Relaxed structures from a DFT study of Mo at the coincidence interface of Rh(111) with Al-terminated α-Al2O3(0001)

They can include metastable forms and reference structures, such as a clean host or a free molecule. Learned potentials proposed many of the starting structures, and made any amorphous part.

A periodic cell (Al32MoO48Rh83), relaxed in r2SCAN with the first 28 atoms held:
164
Lattice="8.0621 4.6547 0 -8.0621 4.6547 0 0 0 24.9" pbc="T T T"
O 1.308 0.843 20.363
O 2.65 3.04 20.363
O 0.077 3.103 20.363
O -2.723 3.17 20.363
O 5.339 3.17 20.363
O -3.954 5.43 20.363
O -1.381 5.367 20.363
O 4.108 5.43 20.363
O 6.681 5.367 20.363
O 1.308 5.498 20.363
O 2.65 7.694 20.363
O 0.077 7.758 20.363
Al -1.342 2.329 20.955
Al -5.374 4.656 20.955
Al 2.689 4.656 20.955
Al -1.342 6.983 20.955
Rh 0.012 1.549 23.277
Rh 2.687 1.564 23.277
Rh -4.019 3.876 23.277
Rh -1.344 3.892 23.277
Rh 1.336 3.872 23.277
Rh 4.043 3.876 23.277
Rh 6.718 3.892 23.277
Rh -2.695 6.2 23.277
Rh 0.012 6.203 23.277
Rh 2.687 6.219 23.277
Rh 5.367 6.2 23.277
Rh 1.336 8.527 23.277
Rh -1.341 0.788 0.542
Rh -5.373 3.115 0.543
Rh -2.678 3.095 0.537
Rh -0.011 3.099 0.543
Rh 2.689 3.116 0.538
Rh -6.71 5.422 0.541
Rh -4.043 5.426 0.537
Rh -1.342 5.443 0.538
Rh 1.353 5.422 0.538
Rh 4.019 5.427 0.538
Rh -2.678 7.75 0.543
Rh -0.012 7.755 0.541
Rh 0 0 2.716
Rh -4.031 2.327 2.71
Rh -1.343 2.328 2.726
Rh 1.344 2.328 2.705
Rh 4.031 2.327 2.71
Rh -5.374 4.655 2.726
Rh -2.688 4.655 2.707
Rh 0 4.655 2.71
Rh 2.688 4.655 2.73
Rh 5.375 4.655 2.705
Rh -1.344 6.982 2.726
Rh 1.343 6.982 2.705
Rh 0.001 1.55 4.923
Rh -2.699 1.558 4.902
Rh 2.697 1.558 4.901
Rh -6.72 3.88 4.924
Rh -4.034 3.882 4.921
Rh -1.345 3.875 4.921
Rh 1.344 3.875 4.922
Rh 4.034 3.881 4.921
Rh 6.719 3.88 4.923
Rh -2.684 6.208 4.922
Rh 0 6.193 4.901
Rh 2.683 6.208 4.921
Rh -1.334 0.772 7.127
Rh -5.37 3.102 7.119
Rh -2.685 3.102 7.128
Rh -0.001 3.108 7.118
Rh 2.686 3.103 7.127
Rh -6.727 5.424 7.127
Rh -4.034 5.429 7.127
Rh -1.343 5.433 7.127
Rh 1.345 5.432 7.128
Rh 4.031 5.429 7.127
Rh -2.69 7.755 7.119
Rh -0.001 7.768 7.126
Mo -0.001 0 9.345
Rh -4.03 2.326 9.321
Rh -1.33 2.307 9.296
Rh 1.328 2.308 9.283
Rh 4.029 2.326 9.32
Rh -5.4 4.652 9.296
Rh -2.688 4.655 9.289
Rh 0 4.657 9.321
Rh 2.687 4.654 9.303
Rh 5.397 4.652 9.283
Rh -1.333 7.004 9.296
Rh 1.333 7.003 9.282
Rh 2.615 1.511 11.491
Rh -0.001 1.63 11.47
Rh -1.421 3.841 11.478
Rh 1.416 3.838 11.479
Rh 6.648 3.84 11.469
Rh -4.027 3.961 11.478
Rh 4.027 3.962 11.478
Rh -2.621 6.159 11.477
Rh 2.613 6.161 11.479
Rh 5.441 6.164 11.491
Rh -0.001 6.285 11.491
Rh 1.41 8.491 11.47
Al 0.001 0 13.439
Al -4.033 2.329 13.424
Al 4.033 2.328 13.424
Al 0 4.653 13.424
O 2.571 1.522 13.816
O 0.035 1.666 13.828
O -1.461 3.848 13.815
O 1.428 3.79 13.816
O 6.603 3.852 13.828
O -3.999 3.997 13.816
O 4.066 3.996 13.816
O -2.602 6.12 13.816
O 5.458 6.12 13.816
O 2.569 6.178 13.816
O 0.033 6.322 13.816
O 1.425 8.446 13.829
Al -1.344 2.328 14.796
Al -5.374 4.655 14.796
Al 2.688 4.655 14.792
Al -1.343 6.982 14.795
Al 1.343 2.328 15.055
Al -2.687 4.655 15.051
Al 5.376 4.654 15.055
Al 1.344 6.983 15.055
O -1.339 0.875 15.984
O -2.606 3.05 15.979
O -0.087 3.061 15.982
O -5.367 3.201 15.982
O 2.694 3.201 15.979
O -6.635 5.378 15.985
O -4.117 5.388 15.979
O 1.426 5.377 15.979
O 3.944 5.388 15.979
O -1.337 5.527 15.979
O -2.606 7.704 15.982
O -0.087 7.713 15.984
Al 0.001 0.001 16.919
Al -4.03 2.328 16.917
Al 4.032 2.328 16.917
Al 0 4.656 16.917
Al -1.343 2.328 17.397
Al -5.374 4.655 17.397
Al 2.688 4.655 17.396
Al -1.343 6.983 17.397
O 0.02 1.446 18.188
O 2.772 1.623 18.188
O -4.011 3.773 18.187
O 4.051 3.773 18.187
O 1.242 3.916 18.187
O -1.26 3.95 18.187
O 6.802 3.95 18.188
O 0.02 6.1 18.187
O -2.789 6.243 18.187
O 5.273 6.244 18.187
O 2.771 6.277 18.187
O 1.242 8.571 18.188
Al 1.345 2.328 19.243
Al -2.686 4.655 19.243
Al 5.376 4.656 19.243
Al 1.345 6.983 19.243
Al 0.001 0.001 19.495
Al -4.03 2.328 19.495
Al 4.032 2.328 19.495
Al 0.001 4.656 19.495

A periodic cell (Al32MoO48Rh83), relaxed in r2SCAN with the first 28 atoms held:
164
Lattice="8.0621 4.6547 0 -8.0621 4.6547 0 0 0 24.9" pbc="T T T"
O 1.308 0.843 20.363
O 2.65 3.04 20.363
O 0.077 3.103 20.363
O -2.723 3.17 20.363
O 5.339 3.17 20.363
O -3.954 5.43 20.363
O -1.381 5.367 20.363
O 4.108 5.43 20.363
O 6.681 5.367 20.363
O 1.308 5.498 20.363
O 2.65 7.694 20.363
O 0.077 7.758 20.363
Al -1.342 2.329 20.955
Al -5.374 4.656 20.955
Al 2.689 4.656 20.955
Al -1.342 6.983 20.955
Rh 0.012 1.549 23.277
Rh 2.687 1.564 23.277
Rh -4.019 3.876 23.277
Rh -1.344 3.892 23.277
Rh 1.336 3.872 23.277
Rh 4.043 3.876 23.277
Rh 6.718 3.892 23.277
Rh -2.695 6.2 23.277
Rh 0.012 6.203 23.277
Rh 2.687 6.219 23.277
Rh 5.367 6.2 23.277
Rh 1.336 8.527 23.277
Rh -1.343 0.788 0.544
Rh -5.374 3.116 0.538
Rh -2.677 3.096 0.538
Rh -0.011 3.098 0.541
Rh 2.687 3.115 0.542
Rh -6.708 5.425 0.542
Rh -4.042 5.426 0.543
Rh -1.343 5.444 0.539
Rh 1.353 5.424 0.544
Rh 4.019 5.426 0.537
Rh -2.677 7.751 0.538
Rh -0.012 7.753 0.538
Rh 0 0.001 2.709
Rh -4.031 2.328 2.71
Rh -1.344 2.328 2.727
Rh 1.344 2.328 2.715
Rh 4.031 2.328 2.709
Rh -5.374 4.656 2.727
Rh -2.687 4.655 2.707
Rh 0 4.655 2.709
Rh 2.687 4.656 2.727
Rh 5.374 4.655 2.707
Rh -1.344 6.983 2.73
Rh 1.343 6.984 2.707
Rh -2.684 1.555 4.921
Rh 0.003 1.553 4.925
Rh 2.685 1.554 4.926
Rh -4.035 3.881 4.921
Rh -1.355 3.886 4.9
Rh 1.343 3.877 4.926
Rh 4.042 3.885 4.901
Rh 6.721 3.881 4.922
Rh -2.69 6.209 4.923
Rh 0 6.203 4.922
Rh 2.687 6.202 4.921
Rh 1.343 8.521 4.901
Rh -1.346 0.777 7.121
Rh 1.344 0.784 7.131
Rh -5.373 3.105 7.125
Rh -2.687 3.102 7.125
Rh 0.006 3.101 7.13
Rh 2.681 3.099 7.131
Rh 5.374 3.102 7.126
Rh -4.029 5.429 7.12
Rh -1.341 5.432 7.126
Rh 1.346 5.435 7.121
Rh 4.028 5.432 7.125
Rh -0.002 7.761 7.126
Rh 0.008 0.021 9.318
Rh -4.031 2.327 9.321
Rh -1.317 2.327 9.298
Mo 1.343 2.327 9.328
Rh 4.008 2.323 9.318
Rh 0.014 4.638 9.319
Rh 2.67 4.634 9.298
Rh -5.387 4.681 9.298
Rh -2.686 4.653 9.287
Rh 5.372 4.654 9.287
Rh -1.345 6.984 9.3
Rh 1.343 6.984 9.288
Rh -0.014 1.633 11.471
Rh -1.417 3.838 11.489
Rh 1.418 3.848 11.471
Rh 6.64 3.836 11.482
Rh -4.027 3.952 11.48
Rh 4.03 3.96 11.488
Rh -5.442 6.154 11.471
Rh -2.615 6.161 11.482
Rh 2.617 6.175 11.48
Rh 5.434 6.162 11.48
Rh -0.001 6.292 11.481
Rh 1.411 8.491 11.489
Al -4.031 2.328 13.428
Al 4.033 2.331 13.427
Al -0.003 4.656 13.427
Al 0.002 9.307 13.427
O 2.573 1.527 13.822
O 0.036 1.664 13.822
O -1.463 3.848 13.817
O 1.423 3.792 13.823
O 6.6 3.85 13.816
O -3.998 3.997 13.816
O 4.064 3.999 13.818
O -2.602 6.119 13.817
O 5.46 6.119 13.816
O 2.569 6.177 13.816
O 0.034 6.324 13.816
O 1.431 8.446 13.818
Al -1.342 2.326 14.795
Al -5.373 4.658 14.794
Al 2.685 4.655 14.795
Al -1.343 6.983 14.793
Al 1.344 2.328 15.054
Al -2.687 4.655 15.053
Al 5.375 4.656 15.053
Al 1.345 6.983 15.053
O -1.338 0.873 15.981
O -2.606 3.05 15.979
O -0.088 3.06 15.982
O -5.367 3.201 15.979
O 2.694 3.202 15.982
O -6.636 5.377 15.982
O -4.117 5.387 15.981
O 1.425 5.379 15.981
O 3.944 5.388 15.979
O -1.337 5.528 15.979
O -2.606 7.705 15.979
O -0.087 7.716 15.979
Al 0.001 0.001 16.918
Al -4.03 2.328 16.918
Al 4.032 2.328 16.918
Al 0.001 4.656 16.918
Al -1.343 2.328 17.397
Al -5.374 4.656 17.397
Al 2.688 4.655 17.397
Al -1.343 6.983 17.396
O 0.02 1.445 18.187
O 2.772 1.623 18.188
O -4.011 3.773 18.187
O 4.052 3.773 18.187
O 1.242 3.917 18.187
O -1.26 3.95 18.187
O 6.802 3.95 18.187
O 0.02 6.101 18.187
O -2.789 6.244 18.187
O 5.273 6.244 18.187
O 2.771 6.277 18.187
O 1.242 8.571 18.187
Al 1.345 2.329 19.244
Al -2.686 4.655 19.243
Al 5.376 4.656 19.244
Al 1.345 6.983 19.243
Al 0.001 0.001 19.495
Al -4.03 2.328 19.495
Al 4.032 2.328 19.495
Al 0.001 4.656 19.495

A periodic cell (Al32MoO48Rh83), relaxed in r2SCAN with the first 28 atoms held:
164
Lattice="8.0621 4.6547 0 -8.0621 4.6547 0 0 0 24.9" pbc="T T T"
O 1.308 0.843 20.363
O 2.65 3.04 20.363
O 0.077 3.103 20.363
O -2.723 3.17 20.363
O 5.339 3.17 20.363
O -3.954 5.43 20.363
O -1.381 5.367 20.363
O 4.108 5.43 20.363
O 6.681 5.367 20.363
O 1.308 5.498 20.363
O 2.65 7.694 20.363
O 0.077 7.758 20.363
Al -1.342 2.329 20.955
Al -5.374 4.656 20.955
Al 2.689 4.656 20.955
Al -1.342 6.983 20.955
Rh 0.012 1.549 23.277
Rh 2.687 1.564 23.277
Rh -4.019 3.876 23.277
Rh -1.344 3.892 23.277
Rh 1.336 3.872 23.277
Rh 4.043 3.876 23.277
Rh 6.718 3.892 23.277
Rh -2.695 6.2 23.277
Rh 0.012 6.203 23.277
Rh 2.687 6.219 23.277
Rh 5.367 6.2 23.277
Rh 1.336 8.527 23.277
Rh -1.343 0.79 0.542
Rh -5.374 3.116 0.538
Rh -2.677 3.095 0.542
Rh -0.013 3.098 0.541
Rh 2.689 3.116 0.538
Rh -6.708 5.423 0.544
Rh -4.043 5.426 0.537
Rh -1.343 5.444 0.544
Rh 1.354 5.423 0.538
Rh 4.019 5.426 0.543
Rh -2.677 7.75 0.538
Rh -0.012 7.753 0.537
Rh 0 0.001 2.708
Rh -4.031 2.328 2.709
Rh -1.343 2.328 2.735
Rh 1.343 2.328 2.706
Rh 4.031 2.328 2.71
Rh -5.375 4.655 2.728
Rh -2.687 4.655 2.706
Rh 0 4.655 2.709
Rh 2.688 4.655 2.728
Rh 5.375 4.655 2.706
Rh -1.344 6.983 2.728
Rh 1.343 6.982 2.707
Rh -2.686 1.553 4.925
Rh -0.002 1.553 4.925
Rh 2.683 1.554 4.92
Rh -6.722 3.881 4.921
Rh -4.042 3.885 4.902
Rh -1.344 3.877 4.925
Rh 1.354 3.885 4.902
Rh 4.035 3.881 4.92
Rh -2.688 6.202 4.921
Rh 0.001 6.203 4.921
Rh 2.689 6.208 4.921
Rh -1.344 8.522 4.902
Rh -1.342 0.784 7.128
Rh -5.373 3.103 7.126
Rh -2.681 3.099 7.128
Rh -0.009 3.101 7.127
Rh 2.688 3.103 7.126
Rh 5.374 3.103 7.126
Rh -6.714 5.429 7.12
Rh -4.031 5.432 7.126
Rh -1.344 5.435 7.12
Rh 1.343 5.43 7.126
Rh 4.027 5.429 7.12
Rh 0 7.76 7.126
Rh -0.009 0.022 9.318
Rh -4.008 2.325 9.318
Mo -1.345 2.328 9.337
Rh 1.316 2.323 9.284
Rh 4.03 2.329 9.322
Rh -2.672 4.632 9.284
Rh -0.016 4.637 9.318
Rh -5.374 4.655 9.301
Rh 2.685 4.654 9.3
Rh 5.386 4.679 9.284
Rh -1.345 6.984 9.301
Rh 1.344 6.981 9.287
Rh 0.014 1.63 11.467
Rh 1.41 3.836 11.489
Rh 6.645 3.84 11.489
Rh -1.423 3.853 11.467
Rh -4.031 3.959 11.489
Rh 4.025 3.953 11.48
Rh -5.439 6.165 11.481
Rh -2.624 6.171 11.48
Rh 2.609 6.163 11.482
Rh 5.433 6.152 11.467
Rh -0.001 6.292 11.482
Rh 1.416 8.488 11.481
Al -4.031 2.329 13.428
Al 4.031 2.328 13.429
Al 0.002 4.655 13.428
Al 8.061 4.654 13.428
O 2.569 1.522 13.815
O 0.032 1.665 13.825
O 1.429 3.791 13.817
O 6.599 3.85 13.816
O -1.457 3.851 13.825
O -3.997 3.998 13.817
O 4.065 3.998 13.816
O -2.602 6.119 13.816
O 5.457 6.123 13.825
O 2.57 6.177 13.816
O 0.033 6.324 13.816
O 1.429 8.447 13.816
Al -1.343 2.328 14.798
Al -5.374 4.656 14.794
Al 2.688 4.655 14.794
Al -1.344 6.983 14.794
Al 1.342 2.326 15.054
Al -2.684 4.655 15.054
Al 5.374 4.658 15.054
Al 1.344 6.983 15.052
O -1.338 0.873 15.984
O -2.605 3.051 15.984
O -0.086 3.06 15.984
O -5.368 3.201 15.978
O 2.694 3.2 15.979
O -6.635 5.376 15.982
O -4.117 5.388 15.979
O 1.425 5.377 15.978
O 3.943 5.387 15.982
O -1.337 5.53 15.982
O -2.606 7.705 15.979
O -0.087 7.716 15.978
Al 0 0.001 16.918
Al -4.03 2.328 16.918
Al 4.032 2.328 16.917
Al 0.001 4.655 16.918
Al -1.343 2.328 17.398
Al -5.374 4.656 17.396
Al 2.689 4.656 17.397
Al -1.343 6.982 17.396
O 0.021 1.445 18.188
O 2.771 1.623 18.187
O -4.011 3.773 18.187
O 4.052 3.773 18.187
O 1.243 3.917 18.187
O 6.802 3.949 18.187
O -1.26 3.951 18.188
O 0.021 6.101 18.187
O -2.789 6.244 18.187
O 5.273 6.244 18.188
O 2.771 6.278 18.187
O 1.242 8.571 18.187
Al 1.345 2.329 19.243
Al -2.686 4.656 19.243
Al 5.376 4.655 19.243
Al 1.345 6.983 19.243
Al 0.001 0.001 19.495
Al -4.03 2.328 19.495
Al 4.032 2.328 19.495
Al 0.001 4.656 19.495

A periodic cell (Al32MoO48Rh83), relaxed in r2SCAN with the first 28 atoms held:
164
Lattice="8.0621 4.6547 0 -8.0621 4.6547 0 0 0 24.9" pbc="T T T"
O 1.308 0.843 20.363
O 2.65 3.04 20.363
O 0.077 3.103 20.363
O -2.723 3.17 20.363
O 5.339 3.17 20.363
O -3.954 5.43 20.363
O -1.381 5.367 20.363
O 4.108 5.43 20.363
O 6.681 5.367 20.363
O 1.308 5.498 20.363
O 2.65 7.694 20.363
O 0.077 7.758 20.363
Al -1.342 2.329 20.955
Al -5.374 4.656 20.955
Al 2.689 4.656 20.955
Al -1.342 6.983 20.955
Rh 0.012 1.549 23.277
Rh 2.687 1.564 23.277
Rh -4.019 3.876 23.277
Rh -1.344 3.892 23.277
Rh 1.336 3.872 23.277
Rh 4.043 3.876 23.277
Rh 6.718 3.892 23.277
Rh -2.695 6.2 23.277
Rh 0.012 6.203 23.277
Rh 2.687 6.219 23.277
Rh 5.367 6.2 23.277
Rh 1.336 8.527 23.277
Rh -1.339 0.787 0.541
Rh -5.368 3.114 0.539
Rh -2.674 3.095 0.541
Rh -0.009 3.097 0.539
Rh 2.693 3.116 0.54
Rh -6.706 5.421 0.541
Rh -4.038 5.424 0.541
Rh -1.339 5.442 0.54
Rh 1.358 5.421 0.54
Rh 4.023 5.425 0.542
Rh -2.674 7.751 0.54
Rh -0.008 7.753 0.54
Rh -4.024 2.325 2.712
Rh -1.337 2.326 2.729
Rh 1.35 2.325 2.705
Rh -8.053 4.651 2.714
Rh -5.367 4.653 2.727
Rh -2.681 4.658 2.712
Rh 0.006 4.653 2.709
Rh 2.691 4.651 2.732
Rh 5.381 4.654 2.709
Rh -4.024 6.982 2.708
Rh -1.336 6.981 2.727
Rh 1.351 6.98 2.705
Rh -2.678 1.549 4.925
Rh 0.008 1.549 4.918
Rh -6.713 3.879 4.912
Rh -4.021 3.873 4.92
Rh -1.335 3.874 4.919
Rh 1.357 3.879 4.912
Rh 4.042 3.878 4.92
Rh -5.366 6.203 4.921
Rh -2.679 6.197 4.911
Rh 0.009 6.204 4.921
Rh 2.698 6.205 4.92
Rh -1.336 8.533 4.919
Rh -1.333 0.773 7.121
Rh -5.374 3.106 7.095
Rh -2.675 3.096 7.129
Rh 0.027 3.107 7.092
Rh 2.708 3.103 7.122
Rh -6.708 5.431 7.124
Rh -4.022 5.422 7.123
Rh -1.329 5.421 7.123
Rh 1.361 5.43 7.122
Rh 4.045 5.428 7.129
Rh -2.674 7.733 7.091
Rh 0.005 7.755 7.123
Rh -1.345 2.314 9.337
Rh 1.353 2.326 9.282
Rh -8.038 4.645 9.31
Rh -5.361 4.646 9.295
Rh 0.016 4.646 9.314
Rh 2.69 4.647 9.295
Rh -2.676 4.66 9.284
Rh 5.39 4.67 9.325
Rh -4.013 6.977 9.313
Rh -1.335 6.98 9.296
Rh 1.362 6.98 9.28
Rh -3.999 2.313 9.378
Mo -2.576 1.487 11.412
Rh -0.001 1.634 11.499
Rh -6.636 3.831 11.473
Rh -1.418 3.836 11.493
Rh 1.424 3.83 11.471
Rh 6.646 3.843 11.498
Rh -4.01 3.921 11.508
Rh 4.036 3.967 11.489
Rh -5.423 6.156 11.482
Rh -2.605 6.162 11.472
Rh 2.662 6.173 11.506
Rh 0.024 6.276 11.48
Al -8.046 4.645 13.412
Al 0.012 4.663 13.412
Al -4.03 6.98 13.412
Al -4.086 2.363 13.515
O 5.46 6.146 13.674
O 2.569 1.534 13.832
O 0.033 1.661 13.815
O 1.421 3.789 13.837
O -1.456 3.863 13.811
O 6.604 3.861 13.825
O -3.998 4.031 13.834
O 4.064 3.997 13.819
O -2.603 6.129 13.831
O 2.543 6.164 13.835
O 0.031 6.327 13.83
O 1.436 8.444 13.839
Al -1.347 2.332 14.769
Al 2.682 4.646 14.803
Al -5.382 4.673 14.811
Al -1.344 6.985 14.798
Al 5.373 4.64 15.048
Al 1.339 2.333 15.057
Al -2.687 4.671 15.056
Al 1.333 6.982 15.069
O -2.622 3.041 15.944
O -1.351 0.878 15.952
O -0.1 3.058 15.98
O -5.368 3.201 15.982
O 2.692 3.206 15.993
O -6.643 5.384 15.989
O -4.121 5.39 15.996
O 1.427 5.377 15.998
O 3.956 5.404 15.951
O -1.339 5.531 15.988
O -2.608 7.706 15.985
O -0.093 7.717 15.99
Al -0.006 0.005 16.917
Al -4.032 2.329 16.921
Al 4.03 2.331 16.924
Al -0.005 4.655 16.921
Al -1.343 2.33 17.388
Al -5.374 4.659 17.406
Al 2.677 4.652 17.405
Al -1.344 6.983 17.402
O 0.015 1.445 18.181
O 2.769 1.626 18.193
O -4.009 3.772 18.186
O 4.05 3.779 18.185
O -1.267 3.95 18.181
O 1.234 3.913 18.191
O 6.799 3.954 18.184
O 0.019 6.1 18.191
O -2.79 6.247 18.191
O 5.274 6.245 18.178
O 2.773 6.276 18.185
O 1.24 8.571 18.187
Al 1.343 2.328 19.248
Al -2.687 4.656 19.247
Al 5.375 4.657 19.246
Al 1.344 6.984 19.247
Al 0.001 0.001 19.497
Al -4.029 2.329 19.498
Al 4.032 2.329 19.5
Al 0 4.656 19.499

A slab (Al32MoO48Rh83), relaxed in r2SCAN with the first 28 atoms held:
164
Lattice="8.0621 4.6547 0 -8.0621 4.6547 0 0 0 35.74" pbc="T T F"
O 1.308 0.843 13.251
O 2.65 3.039 13.251
O 0.077 3.103 13.251
O -2.723 3.17 13.251
O 5.34 3.17 13.251
O -3.954 5.43 13.251
O -1.381 5.367 13.251
O 4.108 5.43 13.251
O 6.681 5.367 13.251
O 1.308 5.497 13.251
O 2.65 7.694 13.251
O 0.077 7.757 13.251
Al -1.342 2.328 13.843
Al -5.373 4.655 13.843
Al 2.689 4.655 13.843
Al -1.342 6.983 13.843
Rh 0.012 1.548 16.164
Rh 2.687 1.564 16.164
Rh -4.019 3.876 16.164
Rh -1.344 3.891 16.164
Rh 1.336 3.872 16.164
Rh 4.043 3.876 16.164
Rh 6.718 3.891 16.164
Rh -2.695 6.199 16.164
Rh 0.012 6.203 16.164
Rh 2.687 6.219 16.164
Rh 5.367 6.199 16.164
Rh 1.336 8.527 16.164
Al 0.001 0.001 6.5
Al -4.03 2.328 6.5
Al 4.032 2.328 6.499
Al 0.001 4.655 6.5
O 2.576 1.531 6.708
O 0.039 1.661 6.708
O 1.419 3.792 6.708
O -1.455 3.859 6.708
O 6.607 3.859 6.708
O -3.992 3.988 6.708
O 4.07 3.988 6.708
O -2.612 6.12 6.708
O 5.45 6.12 6.708
O 2.576 6.186 6.708
O 0.039 6.315 6.708
O 1.42 8.447 6.708
Al -1.343 2.328 7.623
Al -5.374 4.655 7.623
Al 2.689 4.655 7.623
Al -1.343 6.983 7.623
Al 1.345 2.328 7.876
Al -2.686 4.655 7.876
Al 5.376 4.655 7.876
Al 1.345 6.983 7.876
O -1.342 0.876 8.885
O -2.6 3.054 8.885
O -0.085 3.055 8.885
O -5.373 3.203 8.885
O 2.689 3.203 8.885
O -6.631 5.381 8.885
O -4.116 5.382 8.885
O 1.431 5.381 8.885
O 3.946 5.382 8.885
O -1.342 5.531 8.885
O -2.6 7.708 8.885
O -0.085 7.709 8.885
Al 0.001 0.001 9.773
Al -4.03 2.328 9.773
Al 4.032 2.328 9.773
Al 0.001 4.655 9.773
Al -1.342 2.328 10.22
Al -5.373 4.655 10.22
Al 2.689 4.655 10.22
Al -1.342 6.983 10.22
O 0.011 1.448 11.09
O 2.774 1.613 11.09
O -4.02 3.776 11.09
O 4.042 3.776 11.09
O -1.257 3.94 11.09
O 1.25 3.923 11.09
O 6.805 3.94 11.09
O 0.011 6.103 11.09
O -2.781 6.251 11.09
O 2.774 6.268 11.09
O 5.281 6.251 11.09
O 1.25 8.578 11.09
Al 1.345 2.328 12.083
Al -2.686 4.655 12.083
Al 5.376 4.655 12.083
Al 1.345 6.983 12.083
Al 0.001 0.001 12.347
Al -4.03 2.328 12.347
Al 4.033 2.328 12.347
Al 0.001 4.655 12.347
Rh -1.343 0.79 18.325
Rh -5.375 3.116 18.323
Rh -2.676 3.094 18.325
Rh -0.014 3.097 18.324
Rh 2.688 3.116 18.323
Rh -6.707 5.422 18.328
Rh -4.044 5.425 18.323
Rh -1.343 5.444 18.328
Rh 1.354 5.422 18.323
Rh 4.018 5.424 18.328
Rh -2.677 7.749 18.323
Rh -0.013 7.752 18.322
Rh -1.345 2.326 20.518
Rh 1.341 2.326 20.493
Rh 4.03 2.326 20.496
Rh -5.375 4.653 20.514
Rh -2.688 4.653 20.493
Rh -0.002 4.653 20.494
Rh 2.685 4.653 20.514
Rh 5.373 4.654 20.493
Rh 8.06 4.654 20.494
Rh -1.345 6.982 20.514
Rh 1.342 6.981 20.495
Rh 4.03 6.981 20.494
Rh -2.687 1.552 22.712
Rh -0.003 1.552 22.712
Rh 2.684 1.552 22.709
Rh -4.042 3.884 22.689
Rh -1.345 3.876 22.712
Rh 1.352 3.883 22.69
Rh 4.031 3.879 22.709
Rh -2.689 6.203 22.71
Rh -0.001 6.203 22.709
Rh 2.688 6.206 22.709
Rh -1.345 8.521 22.689
Rh 1.341 8.533 22.71
Rh -1.345 0.787 24.918
Rh -5.375 3.103 24.916
Rh -2.678 3.097 24.918
Rh -0.012 3.096 24.918
Rh 2.685 3.103 24.916
Rh 5.375 3.103 24.916
Rh -6.718 5.429 24.912
Rh -4.032 5.429 24.916
Rh -1.345 5.432 24.912
Rh 1.343 5.428 24.916
Rh 4.028 5.429 24.912
Rh -0.002 7.758 24.916
Rh -0.015 0.023 27.088
Rh -4.006 2.327 27.087
Rh 1.315 2.326 27.087
Rh 4.029 2.327 27.084
Rh -2.676 4.63 27.088
Rh -0.016 4.631 27.088
Rh -5.376 4.654 27.09
Rh 2.685 4.653 27.091
Rh 5.387 4.677 27.087
Rh -1.345 6.981 27.09
Rh 1.342 6.981 27.084
Mo -1.346 2.326 27.176
Rh -4.035 3.877 29.249
Rh 1.34 3.877 29.25
Rh 4.018 3.87 29.234
Rh 6.714 3.876 29.249
Rh -5.365 6.2 29.233
Rh -2.692 6.219 29.233
Rh -0.001 6.218 29.233
Rh 2.673 6.199 29.234
Rh 1.352 8.523 29.233
Rh -2.68 1.556 29.26
Rh -0.012 1.556 29.261
Rh -1.346 3.866 29.261
